Relaxed structures: Cmce BaSiN2(010) on R-3 ZnPtF6(01-12)

2 cells of BaSiN2(010) on 3 of ZnPtF6(01-12), with [100] along [01-1-1]; the film is strained by −3.3% and −3.8% in the plane and +3.7% along its normal. The learned potential PET-MAD placed the film on the substrate, for up to three pairs of terminations. DFT then relaxed up to 6 Å on each side of the interface, with the rest of the substrate held and the rest of the film rigid, and the same atoms of each slab alone.

The interface (32 Ba, 90 F, 64 N, 15 Pt, 32 Si and 15 Zn atoms), relaxed in r2SCAN+rVV10:
248
Lattice="0 5.3852 0 -14.6538 0 0 0 0 56" pbc="T T F"
F -11.487 4.907 7.119
F -6.603 4.907 7.119
F -1.718 4.907 7.119
F -13.78 0.302 8.292
F -8.896 0.302 8.292
F -4.011 0.302 8.292
F -13.07 2.999 8.271
F -8.186 2.999 8.271
F -3.301 2.999 8.271
Pt -12.214 4.661 8.845
Pt -7.329 4.661 8.845
Pt -2.444 4.661 8.845
Zn -14.574 1.945 9.03
Zn -9.69 1.945 9.03
Zn -4.805 1.945 9.03
F -11.373 0.951 9.399
F -6.488 0.951 9.399
F -1.604 0.951 9.399
F -10.642 3.636 9.375
F -5.757 3.636 9.375
F -0.873 3.636 9.375
F -12.978 4.379 10.666
F -8.093 4.379 10.666
F -3.208 4.379 10.666
F -13.809 1.685 10.817
F -8.924 1.685 10.817
F -4.04 1.685 10.817
F -11.328 2.418 11.941
F -6.443 2.418 11.941
F -1.558 2.418 11.941
F -10.567 5.148 11.959
F -5.683 5.148 11.959
F -0.798 5.148 11.959
Zn -12.22 4.13 12.516
Zn -7.335 4.13 12.516
Zn -2.45 4.13 12.516
Pt -14.647 1.435 12.559
Pt -9.762 1.435 12.559
Pt -4.877 1.435 12.559
F -13.065 0.464 13.134
F -8.18 0.464 13.134
F -3.296 0.464 13.134
F -13.856 3.119 13.119
F -8.972 3.119 13.119
F -4.087 3.119 13.119
F -10.561 1.187 14.311
F -5.676 1.187 14.311
F -0.791 1.187 14.311
F -11.42 3.893 14.379
F -6.535 3.893 14.379
F -1.651 3.893 14.379
F -13.009 1.961 15.57
F -8.124 1.961 15.57
F -3.24 1.961 15.57
F -13.8 4.616 15.555
F -8.916 4.616 15.555
F -4.031 4.616 15.555
Zn -9.769 0.955 16.147
Zn -4.885 0.955 16.147
Zn 0 0.955 16.147
Pt -12.211 3.647 16.147
Pt -7.327 3.647 16.147
Pt -2.442 3.647 16.147
F -10.623 2.679 16.738
F -5.738 2.679 16.738
F -0.853 2.679 16.738
F -11.414 5.334 16.723
F -6.529 5.334 16.723
F -1.645 5.334 16.723
F -13.003 3.402 17.915
F -8.118 3.402 17.915
F -3.234 3.402 17.915
F -13.862 0.723 17.982
F -8.978 0.723 17.982
F -4.093 0.723 17.982
F -11.358 1.446 19.159
F -6.474 1.446 19.159
F -1.589 1.446 19.159
F -10.567 4.176 19.174
F -5.682 4.176 19.174
F -0.798 4.176 19.174
Pt -9.779 0.472 19.723
Pt -4.884 0.471 19.749
Pt -0.004 0.468 19.735
Zn -12.211 3.159 19.759
Zn -7.317 3.162 19.753
Zn -2.434 3.155 19.775
F -8.967 2.138 20.312
F -4.099 2.142 20.337
F -13.857 2.152 20.265
F -13.066 4.881 20.285
F -8.205 4.883 20.332
F -3.321 4.878 20.332
F -10.651 0.211 21.443
F -0.766 0.21 21.515
F -5.603 0.191 21.557
F -11.348 2.828 21.58
F -6.58 2.852 21.603
F -1.83 3.001 21.622
F -13.742 3.401 22.493
F -13.084 0.826 22.591
F -8.995 3.631 22.727
F -3.068 0.687 22.823
F -8.23 0.946 23.015
Zn -14.583 5.017 23.238
Zn -9.903 5.28 23.196
Pt -12.228 2.448 23.28
Zn -4.834 0.159 23.388
Pt -7.39 2.716 23.39
Pt -2.162 2.343 23.458
F -6.564 4.446 23.862
F -10.722 1.409 24.118
F -5.762 1.835 24.143
F -11.242 4.058 24.052
F -1.414 4.057 24.114
F -13.175 2.109 24.941
F -13.647 4.815 24.898
F -8.131 2.617 25.17
F -4.566 5.16 25.211
F -2.294 1.719 25.318
Ba -7.037 0.515 26.691
Ba -4.121 3.124 26.698
Ba -0.032 0.676 26.79
Ba -11.722 3.385 26.76
N -9.41 1.949 27.902
N -9.352 4.652 27.889
N -11.955 0.585 27.995
N -6.809 3.23 28.009
N -2.126 4.593 28.041
N -4.669 0.569 28.111
N -14.216 3.279 28.072
N -2.116 1.913 28.27
Si -10.261 0.593 28.446
Si -8.511 3.276 28.435
Si -3.002 0.527 28.614
Si -1.219 3.293 28.613
Si -12.282 0.588 29.722
Si -6.519 3.226 29.747
Si -5.037 0.535 29.816
Si -13.809 3.286 29.776
N -10.589 0.58 30.201
N -8.22 3.255 30.194
N -0.829 3.329 30.344
N -3.352 0.486 30.354
N -13.047 1.925 30.434
N -13.025 4.628 30.441
N -5.788 1.89 30.493
N -5.793 4.568 30.488
Ba -8.115 0.551 31.074
Ba -0.758 0.589 31.067
Ba -3.407 3.223 31.075
Ba -10.712 3.262 31.056
Ba -11.727 0.566 33.014
Ba -4.4 0.566 33.014
Ba -14.419 3.245 33.014
Ba -7.092 3.245 33.014
N -9.408 1.906 33.755
N -2.082 1.906 33.755
N -9.411 4.599 33.755
N -2.084 4.599 33.755
N -14.243 0.558 33.89
N -6.916 0.558 33.89
N -11.903 3.245 33.888
N -4.576 3.245 33.888
Si -8.608 0.559 34.399
Si -1.281 0.559 34.399
Si -10.212 3.252 34.398
Si -2.885 3.252 34.398
Si -13.875 0.559 35.616
Si -6.548 0.559 35.616
Si -12.271 3.251 35.616
Si -4.945 3.251 35.616
N -8.238 0.557 36.126
N -0.911 0.557 36.126
N -10.58 3.252 36.124
N -3.253 3.252 36.124
N -13.073 1.905 36.262
N -5.746 1.905 36.262
N -13.073 4.597 36.26
N -5.746 4.597 36.26
Ba -10.756 0.552 37.001
Ba -3.429 0.552 37.001
Ba -8.063 3.263 37.001
Ba -0.737 3.263 37.001
Ba -14.419 0.552 38.912
Ba -7.092 0.552 38.912
Ba -11.727 3.258 38.912
Ba -4.4 3.258 38.912
N -9.411 1.906 39.653
N -2.084 1.906 39.653
N -9.408 4.598 39.653
N -2.082 4.598 39.653
N -11.903 0.552 39.787
N -4.576 0.552 39.787
N -14.243 3.251 39.788
N -6.916 3.251 39.788
Si -10.212 0.559 40.296
Si -2.885 0.559 40.296
Si -8.608 3.251 40.298
Si -1.281 3.251 40.298
Si -12.271 0.558 41.514
Si -4.945 0.558 41.514
Si -13.875 3.252 41.514
Si -6.548 3.252 41.514
N -10.58 0.559 42.022
N -3.253 0.559 42.022
N -8.238 3.249 42.024
N -0.911 3.249 42.024
N -13.073 1.905 42.158
N -5.746 1.905 42.158
N -13.073 4.598 42.16
N -5.746 4.598 42.16
Ba -8.063 0.57 42.899
Ba -0.737 0.57 42.899
Ba -10.756 3.245 42.899
Ba -3.429 3.245 42.899
Ba -11.735 0.559 44.809
Ba -4.409 0.559 44.809
Ba -14.401 3.256 44.809
Ba -7.074 3.256 44.809
N -9.407 1.906 45.494
N -2.08 1.906 45.494
N -9.404 4.599 45.497
N -2.077 4.599 45.497
N -14.256 0.561 45.684
N -6.929 0.561 45.684
N -11.88 3.253 45.684
N -4.553 3.253 45.684
Si -8.622 0.561 46.169
Si -1.295 0.561 46.169
Si -10.187 3.253 46.169
Si -2.86 3.253 46.169
Si -13.911 0.561 47.418
Si -6.584 0.561 47.418
Si -12.226 3.252 47.418
Si -4.899 3.252 47.418
N -8.289 0.56 47.91
N -0.962 0.56 47.91
N -10.521 3.25 47.908
N -3.194 3.25 47.908
N -13.069 1.907 48.009
N -5.742 1.907 48.009
N -13.069 4.598 48.006
N -5.742 4.598 48.006
Ba -10.893 0.559 48.842
Ba -3.566 0.559 48.842
Ba -7.912 3.251 48.848
Ba -0.585 3.251 48.848

The strained slab of Cmce BaSiN2(010) alone (32 Ba, 64 N and 32 Si atoms), relaxed in r2SCAN+rVV10:
128
Lattice="0 5.3852 0 -14.6538 0 0 0 0 35.84" pbc="T T F"
Ba -14.572 0.521 7.112
Ba -7.246 0.521 7.112
Ba -11.609 3.214 7.112
Ba -4.282 3.214 7.112
N -9.428 1.868 7.874
N -2.101 1.868 7.874
N -9.427 4.56 7.877
N -2.1 4.56 7.877
N -11.965 0.522 7.962
N -4.638 0.522 7.962
N -14.216 3.213 7.962
N -6.889 3.213 7.962
Si -10.268 0.522 8.456
Si -2.941 0.522 8.456
Si -8.586 3.213 8.456
Si -1.259 3.213 8.456
Si -12.303 0.521 9.702
Si -4.976 0.521 9.702
Si -13.879 3.213 9.702
Si -6.552 3.213 9.702
N -10.615 0.522 10.191
N -3.288 0.522 10.191
N -8.24 3.212 10.191
N -0.914 3.212 10.191
N -13.091 1.867 10.359
N -5.765 1.867 10.359
N -13.091 4.559 10.356
N -5.764 4.559 10.356
Ba -8.094 0.518 11.073
Ba -0.767 0.518 11.073
Ba -10.762 3.216 11.072
Ba -3.435 3.216 11.072
Ba -11.747 0.527 12.978
Ba -4.42 0.527 12.978
Ba -14.438 3.206 12.978
Ba -7.111 3.206 12.978
N -9.428 1.868 13.719
N -2.101 1.868 13.719
N -9.431 4.56 13.719
N -2.104 4.56 13.719
N -14.263 0.52 13.854
N -6.936 0.52 13.854
N -11.923 3.207 13.852
N -4.596 3.207 13.852
Si -8.627 0.521 14.364
Si -1.3 0.521 14.364
Si -10.232 3.214 14.362
Si -2.905 3.214 14.362
Si -13.894 0.521 15.58
Si -6.568 0.521 15.58
Si -12.291 3.212 15.58
Si -4.964 3.212 15.58
N -8.258 0.519 16.09
N -0.931 0.519 16.09
N -10.6 3.214 16.088
N -3.273 3.214 16.088
N -13.093 1.867 16.226
N -5.766 1.867 16.226
N -13.093 4.559 16.224
N -5.766 4.559 16.224
Ba -10.775 0.514 16.965
Ba -3.448 0.514 16.965
Ba -8.083 3.225 16.965
Ba -0.756 3.225 16.965
Ba -14.438 0.514 18.876
Ba -7.111 0.514 18.876
Ba -11.747 3.22 18.876
Ba -4.42 3.22 18.876
N -9.431 1.868 19.617
N -2.104 1.868 19.617
N -9.428 4.56 19.617
N -2.101 4.56 19.617
N -11.923 0.514 19.751
N -4.596 0.514 19.751
N -14.263 3.213 19.752
N -6.936 3.213 19.752
Si -10.232 0.521 20.26
Si -2.905 0.521 20.26
Si -8.627 3.213 20.262
Si -1.3 3.213 20.262
Si -12.291 0.52 21.478
Si -4.964 0.52 21.478
Si -13.894 3.214 21.478
Si -6.568 3.214 21.478
N -10.6 0.521 21.986
N -3.273 0.521 21.986
N -8.258 3.211 21.988
N -0.931 3.211 21.988
N -13.093 1.867 22.122
N -5.766 1.867 22.122
N -13.093 4.559 22.124
N -5.766 4.559 22.124
Ba -8.083 0.532 22.863
Ba -0.756 0.532 22.863
Ba -10.775 3.207 22.864
Ba -3.448 3.207 22.864
Ba -11.755 0.52 24.773
Ba -4.428 0.52 24.773
Ba -14.421 3.218 24.773
Ba -7.094 3.218 24.773
N -9.426 1.867 25.458
N -2.099 1.867 25.458
N -9.423 4.561 25.461
N -2.096 4.561 25.461
N -14.275 0.523 25.648
N -6.948 0.523 25.648
N -11.9 3.215 25.648
N -4.573 3.215 25.648
Si -8.641 0.523 26.133
Si -1.314 0.523 26.133
Si -10.207 3.215 26.133
Si -2.88 3.215 26.133
Si -13.93 0.522 27.382
Si -6.603 0.522 27.382
Si -12.245 3.214 27.382
Si -4.919 3.214 27.382
N -8.308 0.522 27.874
N -0.981 0.522 27.874
N -10.541 3.212 27.873
N -3.214 3.212 27.873
N -13.089 1.869 27.973
N -5.762 1.869 27.973
N -13.088 4.56 27.97
N -5.762 4.56 27.97
Ba -10.912 0.521 28.806
Ba -3.586 0.521 28.806
Ba -7.932 3.213 28.812
Ba -0.605 3.213 28.812
